Relaxed structures: Ca2Y2CAs2

Films of Ca2Y2CAs2 with (11-20) faces were cut to different thicknesses. Each has the bulk's composition, and bare surfaces. Indices refer to the conventional cell of the ordered crystal (P-6m2). The in-plane lattice was held at the bulk's, and all atoms relaxed.

The (11-20) surface of Ca2Y2CAs2 (P-6m2), 4.2 Å film, relaxed in PBEsol (GPAW):
14
Lattice="11.7588 0 0 0 7.2007 0 0 0 15.0801" pbc="T T F"
Ca 2.358 5.802 6.303
Ca 9.401 5.802 6.303
Y 0 1.239 6.518
As 3.866 1.021 6.641
As 7.893 1.021 6.641
C 0 6.19 6.77
Y 5.879 2.928 7.255
Y 5.879 6.529 7.825
C 0 2.59 8.31
As 3.866 4.621 8.439
As 7.893 4.621 8.439
Y 0 4.84 8.562
Ca 2.358 2.201 8.777
Ca 9.401 2.201 8.777

The (11-20) surface of Ca2Y2CAs2 (P-6m2), 6.2 Å film, relaxed in PBEsol (GPAW):
21
Lattice="11.7588 0 0 0 7.2007 0 0 0 17.1602" pbc="T T F"
Ca 2.373 5.743 6.244
Ca 9.386 5.743 6.244
As 3.686 1.116 6.275
As 8.073 1.116 6.275
C 0 6.042 6.648
Y 0 1.063 6.684
Y 5.879 6.714 6.895
C 0 2.347 8.58
Ca 2.565 2.269 8.58
Ca 9.194 2.269 8.58
Y 5.879 2.677 8.58
Y 0 4.825 8.58
As 4.036 4.875 8.58
As 7.723 4.875 8.58
Y 5.879 6.714 10.266
Y 0 1.063 10.476
C 0 6.042 10.512
As 3.686 1.116 10.885
As 8.073 1.116 10.885
Ca 2.373 5.743 10.917
Ca 9.386 5.743 10.917

The (11-20) surface of Ca2Y2CAs2 (P-6m2), 8.3 Å film, relaxed in PBEsol (GPAW):
28
Lattice="11.7588 0 0 0 7.2007 0 0 0 19.2403" pbc="T T F"
Ca 2.326 5.811 6.312
Ca 9.432 5.811 6.312
As 3.792 1.095 6.487
As 7.967 1.095 6.487
Y 0 1.175 6.655
C 0 6.137 6.807
Y 5.879 6.559 7.228
Y 5.879 2.55 8.175
As 4.102 4.758 8.503
As 7.657 4.758 8.503
C 0 2.374 8.564
Ca 2.526 2.361 8.686
Ca 9.233 2.361 8.686
Y 0 4.761 8.662
Y 0 1.161 10.578
Ca 2.526 5.961 10.555
Ca 9.233 5.961 10.555
As 4.102 1.158 10.738
As 7.657 1.158 10.738
C 0 5.974 10.677
Y 5.879 6.151 11.065
Y 5.879 2.958 12.012
C 0 2.537 12.433
Y 0 4.775 12.586
As 3.792 4.695 12.753
As 7.967 4.695 12.753
Ca 2.326 2.211 12.929
Ca 9.432 2.211 12.929

The (11-20) surface of Ca2Y2CAs2 (P-6m2), 10.4 Å film, relaxed in PBEsol (GPAW):
35
Lattice="11.7588 0 0 0 7.2007 0 0 0 21.3204" pbc="T T F"
Ca 2.324 5.82 6.296
Ca 9.434 5.82 6.296
As 3.775 1.111 6.452
As 7.984 1.111 6.452
Y 0 1.169 6.711
C 0 6.137 6.806
Y 5.879 6.646 7.226
Y 5.879 2.582 8.332
As 4.027 4.788 8.509
As 7.732 4.788 8.509
C 0 2.374 8.643
Ca 2.542 2.299 8.691
Ca 9.217 2.299 8.691
Y 0 4.771 8.675
Y 0 1.148 10.66
As 4.403 1.152 10.66
As 7.356 1.152 10.66
Y 5.879 5.74 10.66
C 0 5.992 10.66
Ca 2.527 6.097 10.66
Ca 9.231 6.097 10.66
Ca 2.542 2.299 12.63
Ca 9.217 2.299 12.63
Y 0 4.771 12.645
C 0 2.374 12.677
As 4.027 4.788 12.812
As 7.732 4.788 12.812
Y 5.879 2.582 12.989
Y 5.879 6.646 14.094
C 0 6.137 14.515
Y 0 1.169 14.609
As 3.775 1.111 14.869
As 7.984 1.111 14.869
Ca 2.324 5.82 15.024
Ca 9.434 5.82 15.024
